Relaxed point defects in MgSnZnO4 (P4122)

Each is one defect in a periodic cell, named by the atoms that it adds and removes. Nearby atoms may have rearranged, and its site needn't be the most stable one. Unless it was free, the lattice is the bulk crystal's, which may come from another functional.

One O vacancy (Mg16O63Sn16Zn16, charge +2), loosely relaxed in r2SCAN:
111
Lattice="6.0982 6.0982 -8.6217 6.0982 -6.0982 -8.6217 -6.0982 6.0982 -8.6217" pbc="T T T"
Mg 4.693 6.094 -23.712
O 6.013 4.574 -23.621
O 4.569 3.198 -21.639
Mg 6.1 4.696 -21.559
O 4.53 6.044 -21.631
O 7.648 3.206 -21.479
Sn 3.062 4.628 -21.548
O 2.907 4.538 -19.469
O 6.181 4.565 -19.484
O 6.178 1.536 -19.413
Sn 7.534 3.054 -19.415
O 2.906 1.54 -19.33
O 8.997 1.542 -19.315
O 2.902 7.648 -19.331
Zn 4.587 4.615 -18.359
Mg 6.052 1.408 -17.477
O 1.532 0.057 -17.323
O 7.574 0.108 -17.284
Sn 3.031 1.401 -17.279
O 1.566 2.9 -17.311
O 7.582 2.868 -17.305
O 1.528 6.182 -17.343
O 1.542 8.996 -17.309
O 10.642 0.077 -17.153
Sn 9.127 1.423 -17.241
Sn 3.05 7.517 -17.241
O 4.593 0.096 -17.128
O 4.608 2.86 -17.141
O 4.565 6.156 -17.146
Zn 1.45 4.607 -16.205
Zn 1.487 10.65 -16.16
O -0.057 1.544 -15.17
O 3.273 1.532 -15.173
O 9.324 1.546 -15.161
O -0.072 7.638 -15.173
O 3.2 7.639 -15.164
Mg 4.498 -0.142 -15.126
Sn -1.405 3.068 -15.095
Sn 4.473 3.191 -15.136
Mg -1.419 6.111 -15.089
Mg 4.689 6.14 -15.072
Sn -1.422 9.15 -15.099
O 5.99 -1.494 -15.027
O 9.285 -1.544 -15.004
O 6.002 4.474 -15.031
O -0.078 4.581 -14.996
O 3.109 4.65 -15.009
Zn 1.492 1.531 -13.967
Zn 1.517 7.635 -14.013
Zn 8.184 1.526 -13.625
O 4.565 -0.049 -13.078
O 4.535 3.177 -13.079
O 4.563 -2.895 -13.009
O -1.565 3.179 -13.012
O -1.53 6.026 -13.022
O 4.578 6.012 -13.02
O 7.634 -2.906 -12.855
Sn 3.051 -1.429 -12.921
Mg 6.094 -1.405 -12.945
O 1.555 3.209 -12.851
Mg 6.096 4.649 -12.941
Sn -3.041 4.694 -12.928
Mg 0 4.695 -12.926
Sn 3.036 4.713 -12.892
O 1.545 -0.068 -12.848
O 7.644 -0.094 -12.838
O 7.655 3.192 -12.838
O 1.528 6.043 -12.843
Zn 4.568 1.516 -11.856
Zn -1.543 7.631 -11.907
Zn -1.484 1.528 -11.818
O 6.167 -1.531 -10.864
O 6.158 4.558 -10.871
Sn 7.507 -3.05 -10.778
O 2.912 -1.544 -10.849
Mg 1.428 0.001 -10.769
Mg 7.506 -0.005 -10.763
Sn 1.43 3.053 -10.766
O -3.196 4.567 -10.846
O 0.076 4.569 -10.85
O 2.904 4.568 -10.835
Mg 1.422 6.097 -10.789
O 6.166 -4.566 -10.689
O 0.091 1.531 -10.682
O 2.908 1.548 -10.699
O 6.172 1.54 -10.714
Sn 7.516 3.063 -10.743
Zn 4.578 -1.521 -9.689
Zn -1.52 4.545 -9.703
Zn 4.578 4.574 -9.682
O 1.536 0.067 -8.697
O 1.547 2.902 -8.694
Mg 6.088 -4.694 -8.623
Mg 0.009 1.409 -8.614
Sn 3.052 1.419 -8.618
Mg 6.09 1.414 -8.626
O 4.54 -3.201 -8.54
O 4.566 0.069 -8.536
O -1.542 2.898 -8.539
O 4.557 2.903 -8.55
Zn 1.545 -1.528 -7.562
Zn 1.524 4.563 -7.542
O -0.06 1.533 -6.541
O 3.201 1.546 -6.543
Sn -1.419 3.03 -6.459
O 3.187 -1.555 -6.384
O -2.95 4.502 -6.384
Zn 1.544 1.52 -5.389
O 1.517 -0.091 -4.246
Zn -1.521 1.525 -3.236
Mg 1.391 -0.002 -2.174

One O vacancy (Mg16O63Sn16Zn16, charge +1, atomic moments summing to 0.6 μB), loosely relaxed in r2SCAN:
111
Lattice="6.0982 6.0982 -8.6217 6.0982 -6.0982 -8.6217 -6.0982 6.0982 -8.6217" pbc="T T T"
Mg 4.679 6.098 -23.714
O 6.009 4.576 -23.627
O 4.556 3.197 -21.638
Sn 3.051 4.642 -21.551
Mg 6.09 4.695 -21.558
O 4.53 6.04 -21.636
O 7.64 3.201 -21.482
O 2.893 4.549 -19.479
O 6.167 4.567 -19.483
O 6.178 1.532 -19.401
Sn 7.522 3.058 -19.415
O 2.893 1.549 -19.327
O 8.99 1.549 -19.316
O 2.901 7.65 -19.328
Zn 4.568 4.585 -18.327
Mg 6.035 1.425 -17.435
O 1.523 0.071 -17.329
O 7.573 0.111 -17.296
Sn 3.019 1.436 -17.253
O 1.527 2.908 -17.325
O 7.587 2.886 -17.315
O 1.543 6.168 -17.32
O 1.546 8.998 -17.307
O 10.628 0.079 -17.158
Sn 9.118 1.432 -17.243
O 4.559 2.882 -17.194
O 4.571 6.169 -17.164
Mg 0.003 7.506 -17.238
Sn 3.056 7.519 -17.24
O 4.568 0.1 -17.139
Zn 1.553 4.576 -16.161
Zn 1.493 10.67 -16.17
O -0.076 1.536 -15.173
O 3.176 1.509 -15.175
O 9.303 1.558 -15.161
O -0.07 7.642 -15.168
O 3.203 7.622 -15.165
Mg 4.516 -0.09 -15.12
Sn 4.717 3.003 -15.079
Sn -1.396 3.071 -15.099
Mg -1.404 6.107 -15.09
Mg 4.694 6.083 -15.093
Sn -1.426 9.151 -15.097
O 5.982 -1.495 -15.024
O 9.276 -1.541 -15.009
O 3.239 4.501 -15.018
O 6.054 4.55 -15
O -0.051 4.576 -15.008
Zn 1.507 1.523 -13.993
Zn 1.528 7.623 -14.011
Zn 8.023 1.541 -13.725
O 4.551 -0.053 -13.058
O 4.554 -2.896 -13.008
O -1.555 3.187 -13.016
O 4.565 3.193 -12.988
O -1.52 6.027 -13.021
O 4.57 6.023 -13.02
O 7.625 -2.899 -12.862
Sn 3.042 -1.427 -12.926
Mg 6.083 -1.399 -12.946
O 1.546 3.194 -12.851
Sn -3.034 4.696 -12.923
Mg 0.012 4.689 -12.933
Sn 3.061 4.667 -12.939
Mg 6.1 4.686 -12.924
O 1.552 6.017 -12.868
O 1.53 -0.074 -12.845
O 7.631 -0.083 -12.845
O 7.654 3.205 -12.834
Zn -1.55 7.628 -11.887
Zn 4.565 7.618 -11.861
Zn -1.496 1.53 -11.834
Zn 4.574 1.522 -11.846
O 2.903 -1.542 -10.852
O 6.159 -1.524 -10.869
O 0.076 4.572 -10.854
O 2.899 4.565 -10.855
O 6.169 4.572 -10.85
Sn 7.498 -3.046 -10.785
Mg 1.416 0.003 -10.771
Mg 7.509 -0.005 -10.757
Sn 1.428 3.054 -10.771
O -3.188 4.563 -10.844
Mg 1.43 6.099 -10.804
O 6.159 -4.565 -10.697
O 0.082 1.538 -10.686
O 2.905 1.545 -10.695
O 6.18 1.537 -10.696
Sn 7.517 3.067 -10.743
Zn 4.573 -1.519 -9.693
Zn -1.516 4.568 -9.691
Zn 4.563 4.577 -9.697
O 1.54 0.072 -8.7
O 1.546 2.908 -8.695
Mg 6.076 -4.692 -8.63
Mg 0.007 1.414 -8.616
Sn 3.053 1.424 -8.619
O 4.53 -3.195 -8.544
O 4.568 0.073 -8.537
O -1.542 2.906 -8.538
O 4.558 2.906 -8.549
Zn 1.545 -1.519 -7.545
Zn 1.506 4.576 -7.548
O -0.066 1.533 -6.544
O 3.2 1.546 -6.542
Sn -1.427 3.03 -6.457
O 3.206 -1.546 -6.381
O -2.945 4.512 -6.386
Zn 1.533 1.52 -5.389
O 1.538 -0.073 -4.227
Mg 1.408 0.007 -2.16

One Mg vacancy (Mg15O64Sn16Zn16, charge -2), loosely relaxed in r2SCAN:
111
Lattice="6.0982 6.0982 -8.6217 6.0982 -6.0982 -8.6217 -6.0982 6.0982 -8.6217" pbc="T T T"
Mg 4.765 6.117 -23.773
O 6.037 4.532 -23.608
O 4.556 3.184 -21.624
O 4.559 6.008 -21.626
O 7.638 3.193 -21.473
Sn 3.044 4.667 -21.544
Mg 6.089 4.684 -21.549
O 2.886 4.562 -19.482
O 6.163 4.563 -19.472
O 8.99 1.545 -19.353
Sn 7.515 3.046 -19.388
O 2.886 1.543 -19.315
O 6.166 1.534 -19.332
O 2.913 7.639 -19.33
Zn 4.535 4.537 -18.324
O 7.629 0.099 -17.339
Sn 9.23 1.415 -17.275
O 7.629 2.892 -17.333
O 1.678 3.019 -17.327
O 1.535 6.187 -17.328
Sn 3.055 7.524 -17.254
O 1.541 8.982 -17.334
O 4.566 0.099 -17.155
Sn 2.964 1.414 -17.222
Mg 6.098 1.42 -17.247
O 4.565 2.891 -17.16
O 4.563 6.167 -17.17
O 10.543 -0.065 -17.124
Zn 1.532 4.581 -16.169
Zn 1.509 10.673 -16.172
O 6.029 1.534 -15.162
O 9.31 1.543 -15.18
O -0.078 7.63 -15.168
O 3.193 7.646 -15.172
Mg 4.685 0.008 -15.101
O 3.207 1.545 -15.142
Sn -1.362 3.025 -15.149
Sn 4.682 3.048 -15.104
Mg -1.422 6.091 -15.089
Mg 4.686 6.095 -15.098
Sn -1.435 9.145 -15.077
O 9.286 -1.569 -14.99
O 3.198 -1.546 -15.008
O 6.03 -1.529 -15.018
O -0.077 1.529 -14.959
O -0.06 4.589 -15.009
O 3.206 4.561 -15.007
O 6.033 4.565 -15.021
Zn 1.548 1.526 -13.985
Zn 7.66 1.522 -14.044
Zn 1.516 7.624 -14.004
O 4.548 -2.89 -13.032
O 4.564 -0.074 -13.019
O -1.539 3.216 -13.023
O 4.557 3.192 -13.019
O -1.534 6.035 -13.012
O 4.558 6.015 -13.039
Sn 3.048 -1.426 -12.936
Mg 6.107 -1.414 -12.933
O 7.632 -0.063 -12.86
O 7.639 3.183 -12.87
Mg -0.01 4.684 -12.939
Sn 3.051 4.673 -12.935
Mg 6.106 4.684 -12.944
O 1.533 6.024 -12.853
O 7.636 -2.883 -12.847
O 1.54 -0.084 -12.832
O 1.55 3.208 -12.84
Zn -1.512 1.542 -11.907
Zn 4.582 1.524 -11.865
Zn 4.551 7.626 -11.887
Zn -1.562 7.621 -11.829
O 2.89 -1.537 -10.865
O 6.156 -1.51 -10.862
O -3.19 4.53 -10.882
O 6.157 4.532 -10.884
O 0.068 4.57 -10.854
O 2.898 4.552 -10.864
Mg 1.41 -0.004 -10.774
Mg 7.518 -0.009 -10.783
Sn 7.53 3.047 -10.794
Sn 1.42 3.059 -10.77
Mg 1.413 6.106 -10.771
Sn 7.459 -3.074 -10.721
O 0.076 1.538 -10.701
O 2.904 1.547 -10.698
O 6.176 1.53 -10.703
Zn 4.562 -1.517 -9.702
Zn -1.556 4.624 -9.7
Zn 4.587 4.574 -9.699
O 1.533 0.07 -8.701
O 1.539 2.909 -8.696
O -4.448 6.035 -8.746
Mg -0.002 1.41 -8.625
Sn 3.043 1.427 -8.615
Mg 6.097 1.416 -8.624
O -1.541 2.911 -8.555
O 4.42 -3.08 -8.543
O 4.562 0.088 -8.542
O 4.556 2.884 -8.537
Zn 1.555 4.623 -7.553
Zn 1.563 -1.56 -7.548
O -0.077 1.538 -6.549
O 3.183 1.54 -6.54
Sn -1.422 3.059 -6.48
O 3.212 -1.537 -6.39
Zn 1.511 1.542 -5.342
Sn 3.053 -1.431 -4.328
O 1.538 -0.09 -4.245
O 0.076 1.528 -2.289
Mg 1.333 0.019 -2.098

One Mg vacancy (Mg15O64Sn16Zn16, charge -1, atomic moments summing to 0.9 μB), loosely relaxed in r2SCAN:
111
Lattice="6.0982 6.0982 -8.6217 6.0982 -6.0982 -8.6217 -6.0982 6.0982 -8.6217" pbc="T T T"
Mg 4.748 6.112 -23.756
O 6.033 4.538 -23.615
O 4.552 3.187 -21.625
O 4.558 6.011 -21.632
O 7.636 3.193 -21.473
Mg 6.09 4.686 -21.549
O 2.886 4.559 -19.48
O 6.161 4.566 -19.477
Sn 7.507 3.048 -19.392
O 2.875 1.538 -19.307
O 6.164 1.529 -19.325
O 8.991 1.545 -19.346
O 2.911 7.643 -19.329
Zn 4.543 4.559 -18.325
O 7.648 0.09 -17.331
Sn 9.215 1.441 -17.274
O 7.63 2.895 -17.33
O 1.658 3.011 -17.326
O 1.534 6.185 -17.329
Sn 3.052 7.522 -17.253
O 1.541 8.992 -17.33
O 4.537 0.09 -17.164
Sn 2.979 1.447 -17.222
Mg 6.096 1.417 -17.247
O 4.566 2.897 -17.165
O 4.564 6.171 -17.166
O 10.554 -0.064 -17.142
Zn 1.537 4.589 -16.164
Zn 1.515 10.646 -16.148
O 6.029 1.53 -15.169
O 9.321 1.538 -15.187
O -0.075 7.63 -15.167
O 3.193 7.648 -15.171
Mg 4.679 0.006 -15.098
O 3.203 1.547 -15.15
Sn -1.365 3.034 -15.147
Sn 4.688 3.05 -15.102
Mg -1.419 6.093 -15.088
Mg 4.688 6.097 -15.095
Sn -1.433 9.139 -15.078
O 9.294 -1.558 -15
O 3.194 -1.546 -15.008
O 6.025 -1.527 -15.02
O -0.068 1.522 -14.979
O -0.058 4.585 -15.008
O 3.21 4.559 -15.008
O 6.036 4.566 -15.017
Zn 1.56 1.53 -13.979
Zn 7.657 1.522 -14.043
Zn 1.519 7.621 -14.004
O 4.547 -2.891 -13.027
O 4.562 -0.074 -13.022
O -1.536 3.206 -13.027
O 4.56 3.192 -13.02
O -1.534 6.032 -13.009
O 4.56 6.019 -13.032
Sn 3.047 -1.425 -12.931
Mg 6.105 -1.412 -12.935
Sn 9.14 -1.431 -12.921
O 7.633 -0.063 -12.863
O 7.644 3.186 -12.868
Mg -0.006 4.683 -12.937
Sn 3.052 4.674 -12.94
Mg 6.106 4.685 -12.945
O 1.536 6.023 -12.85
O 7.634 -2.89 -12.843
O 1.538 -0.08 -12.838
O 1.552 3.206 -12.844
Zn -1.516 1.536 -11.894
Zn 4.58 1.523 -11.866
Zn 4.539 7.63 -11.891
Zn -1.559 7.619 -11.832
O 2.888 -1.54 -10.863
O 6.155 -1.512 -10.863
O -3.198 4.543 -10.87
O 6.162 4.54 -10.879
O 0.071 4.569 -10.853
O 2.901 4.55 -10.865
Mg 1.41 -0.002 -10.775
Mg 7.517 -0.003 -10.783
Sn 7.528 3.044 -10.793
Sn 1.419 3.054 -10.774
Mg 1.416 6.103 -10.773
Sn 7.464 -3.062 -10.725
O 0.074 1.537 -10.7
O 2.905 1.548 -10.699
O 6.173 1.533 -10.702
Zn 4.56 -1.511 -9.704
Zn 4.58 4.548 -9.722
Zn -1.545 4.599 -9.704
O 1.533 0.072 -8.705
O 1.543 2.907 -8.699
O -4.468 6.041 -8.727
Mg 0 1.411 -8.624
Sn 3.046 1.422 -8.616
Mg 6.098 1.415 -8.624
O -1.544 2.908 -8.55
O 4.44 -3.093 -8.547
O 4.564 0.086 -8.541
O 4.557 2.891 -8.54
Zn 1.556 -1.542 -7.548
Zn 1.544 4.599 -7.547
O -0.074 1.539 -6.547
O 3.186 1.542 -6.54
Sn -1.42 3.056 -6.475
O 3.212 -1.542 -6.392
Zn 1.516 1.536 -5.353
Sn 3.057 -1.434 -4.33
O 1.541 -0.089 -4.239
O 0.07 1.525 -2.272
Mg 1.346 0.018 -2.126

One Zn vacancy (Mg16O64Sn16Zn15, charge -2), loosely relaxed in r2SCAN:
111
Lattice="6.0982 6.0982 -8.6217 6.0982 -6.0982 -8.6217 -6.0982 6.0982 -8.6217" pbc="T T T"
Mg 4.706 6.111 -23.714
O 6.016 4.545 -23.636
O 4.546 3.188 -21.634
Mg 6.115 4.711 -21.558
O 4.545 6.016 -21.636
O 7.643 3.161 -21.481
O 6.156 4.544 -19.462
O 2.901 4.557 -19.481
Sn 7.531 3.052 -19.416
O 2.903 1.543 -19.312
O 6.179 1.532 -19.325
O 8.998 1.536 -19.313
O 2.906 7.641 -19.324
Zn 4.576 4.569 -18.312
O 7.629 0.081 -17.326
Mg 6.095 1.424 -17.255
O 1.545 2.908 -17.335
O 7.634 2.905 -17.333
O 1.536 6.16 -17.32
O 1.543 9.005 -17.319
O 4.582 0.064 -17.192
O 10.638 0.055 -17.187
Sn 3.052 1.421 -17.206
Sn 9.147 1.434 -17.233
O 4.577 2.92 -17.198
O 4.565 6.179 -17.162
Sn 3.046 7.52 -17.245
Zn 7.629 4.557 -16.169
Zn 1.537 4.538 -16.133
O -0.156 1.506 -15.272
O 3.323 1.529 -15.217
O 6.072 1.54 -15.182
O 9.261 1.545 -15.166
O -0.081 7.628 -15.176
O 3.193 7.64 -15.172
Mg 4.694 0.02 -15.095
Sn -1.374 3.027 -15.088
Sn 4.675 3.031 -15.097
Mg -1.421 6.089 -15.096
Mg 4.68 6.091 -15.087
Sn -1.428 9.144 -15.088
O 9.285 -1.553 -15.013
O 3.208 -1.548 -15.021
O 6.029 -1.541 -15.009
O -0.077 4.596 -15.013
O 3.216 4.575 -15.016
O 6.027 4.561 -15.01
Zn 7.632 1.518 -14.014
Zn 1.52 7.628 -14.004
O 4.545 -2.895 -13.011
O 4.598 -0.081 -13.015
O -1.547 3.202 -13.001
O 4.579 3.21 -13.009
O -1.541 6.029 -13.017
O 4.563 6.027 -13.013
O 7.639 -2.912 -12.855
Sn 3.025 -1.375 -12.936
Mg 6.092 -1.422 -12.928
Sn 9.143 -1.43 -12.936
O 7.64 3.192 -12.851
Mg 0.019 4.693 -12.932
Sn 3.037 4.673 -12.932
Mg 6.091 4.679 -12.935
O 1.509 -0.152 -12.752
O 7.63 -0.081 -12.846
O 1.528 3.322 -12.804
O 1.541 6.067 -12.841
Zn -1.483 1.522 -11.881
Zn 4.542 1.528 -11.893
Zn 4.552 7.625 -11.852
Zn -1.523 7.618 -11.844
O 6.178 -1.537 -10.856
O -3.196 4.547 -10.863
O 6.176 4.563 -10.858
Sn 7.526 -3.053 -10.774
O 2.924 -1.573 -10.831
Mg 1.406 -0.006 -10.792
Mg 7.51 -0.003 -10.777
Sn 1.42 3.044 -10.812
Sn 7.519 3.047 -10.776
O 0.065 4.578 -10.834
O 2.917 4.573 -10.832
Mg 1.423 6.094 -10.772
O 6.173 -4.568 -10.708
O 0.063 1.536 -10.671
O 2.912 1.545 -10.691
O 6.166 1.533 -10.703
Zn 4.565 -1.531 -9.698
Zn -1.522 4.574 -9.698
Zn 4.56 4.571 -9.709
O 1.532 0.072 -8.696
O 1.543 2.905 -8.709
O -4.558 6.161 -8.731
Mg 6.091 -4.698 -8.611
O 4.526 -3.176 -8.572
Mg 0.001 1.423 -8.623
Sn 3.043 1.428 -8.631
Mg 6.099 1.408 -8.624
O 4.561 0.081 -8.544
O -1.548 2.9 -8.539
O 4.558 2.897 -8.543
Zn 1.519 4.58 -7.565
Zn -4.569 4.616 -7.519
O -0.078 1.536 -6.543
O 3.188 1.541 -6.549
Sn -1.434 3.052 -6.46
O 3.205 -1.555 -6.389
Zn 1.522 1.518 -5.386
Sn 3.054 -1.436 -4.321
O 1.537 -0.081 -4.235
Mg 1.425 -0.002 -2.157

One Zn vacancy (Mg16O64Sn16Zn15, charge -1, atomic moments summing to 0.9 μB), loosely relaxed in r2SCAN:
111
Lattice="6.0982 6.0982 -8.6217 6.0982 -6.0982 -8.6217 -6.0982 6.0982 -8.6217" pbc="T T T"
Mg 4.664 6.067 -23.705
O 6.016 4.546 -23.632
O 4.546 3.183 -21.632
Mg 6.079 4.669 -21.557
O 4.547 6.014 -21.637
O 7.65 3.181 -21.48
O 2.902 4.556 -19.481
O 6.166 4.553 -19.47
Sn 7.53 3.048 -19.408
O 2.907 1.542 -19.312
O 6.184 1.537 -19.326
O 9.012 1.55 -19.314
O 2.903 7.639 -19.325
Zn 4.572 4.572 -18.31
O 7.639 0.085 -17.324
Mg 6.098 1.424 -17.254
O 1.54 2.902 -17.328
O 7.65 2.911 -17.332
O 1.535 6.16 -17.321
O 1.541 9.002 -17.32
O 4.588 0.065 -17.193
O 10.655 0.066 -17.168
Sn 3.062 1.42 -17.213
Sn 9.146 1.433 -17.24
O 4.584 2.923 -17.2
O 4.566 6.179 -17.166
Sn 3.046 7.519 -17.247
Zn 7.614 4.568 -16.17
Zn 1.545 4.544 -16.14
O -0.189 1.49 -15.279
O 3.313 1.533 -15.221
O 6.077 1.542 -15.182
O 9.286 1.549 -15.164
O -0.076 7.628 -15.172
O 3.197 7.645 -15.173
Mg 4.691 0.024 -15.099
Sn 4.67 3.03 -15.095
Sn -1.418 3.068 -15.077
Mg -1.419 6.097 -15.091
Mg 4.681 6.092 -15.089
Sn -1.431 9.137 -15.087
O 9.279 -1.557 -15.013
O 3.199 -1.546 -15.018
O 6.025 -1.533 -15.01
O -0.078 4.58 -15.014
O 3.214 4.575 -15.016
O 6.023 4.559 -15.011
Zn 7.628 1.523 -14.006
Zn 1.53 7.628 -14.011
O 4.554 -2.903 -13.012
O 4.581 -0.08 -13.014
O -1.545 3.197 -13.008
O 4.576 3.208 -13.008
O -1.535 6.024 -13.017
O 4.562 6.022 -13.017
O 7.637 -2.909 -12.853
Sn 3.057 -1.408 -12.948
Mg 6.094 -1.418 -12.932
Sn 9.139 -1.435 -12.934
O 7.645 3.193 -12.852
Sn -3.046 4.67 -12.932
Mg 0.025 4.696 -12.926
Sn 3.035 4.668 -12.932
Mg 6.091 4.679 -12.936
O 7.631 -0.079 -12.849
O 1.528 3.315 -12.805
O 1.547 6.074 -12.842
O 1.494 -0.186 -12.748
Zn -1.497 1.521 -11.868
Zn 4.547 1.534 -11.887
Zn 4.567 7.615 -11.866
Zn -1.522 7.611 -11.843
O 6.175 -1.541 -10.857
O -3.196 4.547 -10.86
O 6.177 4.566 -10.855
Sn 7.532 -3.056 -10.771
O 2.919 -1.555 -10.85
Mg 1.402 0.005 -10.76
Mg 7.509 -0.002 -10.776
Sn 7.519 3.046 -10.777
Sn 1.419 3.055 -10.811
O 0.068 4.585 -10.832
O 2.924 4.58 -10.827
Mg 1.427 6.097 -10.775
O 6.175 -4.569 -10.712
O 0.065 1.538 -10.677
O 2.904 1.54 -10.696
O 6.164 1.532 -10.702
Zn 4.574 -1.523 -9.696
Zn -1.522 4.573 -9.698
Zn 4.569 4.568 -9.707
Mg 6.108 -4.697 -8.653
O 1.531 0.076 -8.696
O 1.542 2.908 -8.711
O -4.557 6.164 -8.725
Mg -0.001 1.427 -8.623
Sn 3.042 1.433 -8.632
Mg 6.1 1.407 -8.624
O 4.55 -3.184 -8.549
O 4.558 0.078 -8.543
O -1.549 2.901 -8.541
O 4.558 2.9 -8.541
Zn 1.512 4.577 -7.566
Zn -4.572 4.603 -7.536
O -0.076 1.537 -6.546
O 3.189 1.54 -6.549
Sn -1.428 3.054 -6.467
O 3.191 -1.54 -6.389
Zn 1.52 1.519 -5.385
O 1.536 -0.078 -4.232
Mg 1.429 -0.003 -2.158

One Sn vacancy (Mg16O64Sn15Zn16, charge -4), loosely relaxed in r2SCAN:
111
Lattice="6.0982 6.0982 -8.6217 6.0982 -6.0982 -8.6217 -6.0982 6.0982 -8.6217" pbc="T T T"
Mg 4.681 6.1 -23.714
O 6.014 4.555 -23.598
O 4.563 3.206 -21.642
Mg 6.098 4.688 -21.554
O 4.554 6.023 -21.638
O 7.647 3.193 -21.472
Zn 4.569 7.623 -20.49
O 2.932 4.603 -19.482
O 6.194 4.585 -19.503
O 6.201 1.531 -19.375
Sn 7.523 3.053 -19.39
O 9.01 1.552 -19.334
Sn 1.527 2.994 -19.278
O 2.908 7.637 -19.331
Zn 4.581 4.551 -18.301
O 7.654 0.095 -17.356
Mg 5.928 1.388 -17.305
O 7.678 2.924 -17.338
O 1.335 3.03 -17.296
O 1.529 6.192 -17.329
O 1.541 8.967 -17.329
Mg 0.176 1.388 -17.188
Sn 9.15 1.442 -17.247
O 4.768 3.03 -17.197
O 4.573 6.191 -17.164
Sn 3.052 7.522 -17.246
O 10.645 0.095 -17.137
Zn 7.552 4.545 -16.159
Zn 1.52 4.551 -16.193
Mg 4.58 0.037 -15.198
O 6.027 1.534 -15.181
O 9.289 1.551 -15.16
Sn 4.576 2.996 -15.215
O -0.075 7.636 -15.169
O 3.196 7.637 -15.163
O -0.098 1.53 -15.118
Sn -1.42 3.053 -15.103
Mg -1.42 6.103 -15.086
Mg 4.687 6.083 -15.09
Sn -1.429 9.159 -15.085
O 3.181 -1.59 -14.979
O 9.275 -1.54 -15.019
O 5.989 4.548 -14.998
O -0.092 4.585 -14.991
O 3.17 4.603 -15.014
O 6.036 -1.56 -14.946
O 3.255 1.527 -14.934
Zn 1.579 1.521 -14.079
Zn 7.576 1.522 -14.042
Zn 1.536 7.624 -14.003
O 4.546 -2.924 -13.008
O 4.588 -0.11 -12.973
O -1.544 3.193 -13.021
O 4.567 3.224 -13.021
Mg 6.091 4.66 -12.965
O -1.528 6.018 -13.03
O 4.561 6.04 -13.019
Sn 3.061 -1.42 -12.927
Mg 6.111 -1.439 -12.907
Sn 9.132 -1.437 -12.928
O 7.641 -0.058 -12.853
O 1.541 3.205 -12.852
O 7.655 3.174 -12.864
Mg 0.006 4.688 -12.94
Sn 3.07 4.662 -12.946
O 1.549 6.022 -12.856
O 7.635 -2.874 -12.849
O 1.533 -0.08 -12.843
Zn 4.58 1.55 -11.938
Zn -1.573 7.621 -11.794
O 6.212 -1.551 -10.874
O -3.177 4.507 -10.895
O 6.165 4.539 -10.924
O 0.089 4.555 -10.897
O 2.927 4.558 -10.854
O -3.249 7.625 -10.938
O 2.918 -1.54 -10.848
Mg 1.425 0.004 -10.787
Mg 7.513 -0.016 -10.782
Sn 1.432 3.061 -10.786
Sn 7.519 3.055 -10.781
Mg 1.421 6.101 -10.779
O 6.172 -4.566 -10.691
O 0.081 1.537 -10.703
O 2.907 1.548 -10.7
O 6.165 1.531 -10.712
Mg -4.577 6.135 -10.674
Zn 4.648 -1.554 -9.713
Zn -1.555 4.638 -9.699
Zn 4.657 4.643 -9.692
O -4.769 5.977 -8.767
O 1.534 0.079 -8.704
O 1.542 2.912 -8.704
Mg -0.002 1.422 -8.619
Sn 3.051 1.431 -8.624
Mg 6.104 1.422 -8.631
O 4.523 -3.175 -8.533
O 4.568 0.079 -8.547
O -1.537 2.869 -8.544
O 4.561 2.911 -8.546
O -1.32 5.974 -8.483
Zn -4.542 4.635 -7.555
Zn 1.444 4.644 -7.558
O -0.063 1.532 -6.537
O 3.195 1.548 -6.549
Sn -1.417 3.056 -6.47
O 3.185 -1.54 -6.403
Zn 1.523 1.552 -5.312
Sn 3.042 -1.42 -4.325
O 1.514 -0.108 -4.276
Zn -1.474 1.523 -3.21
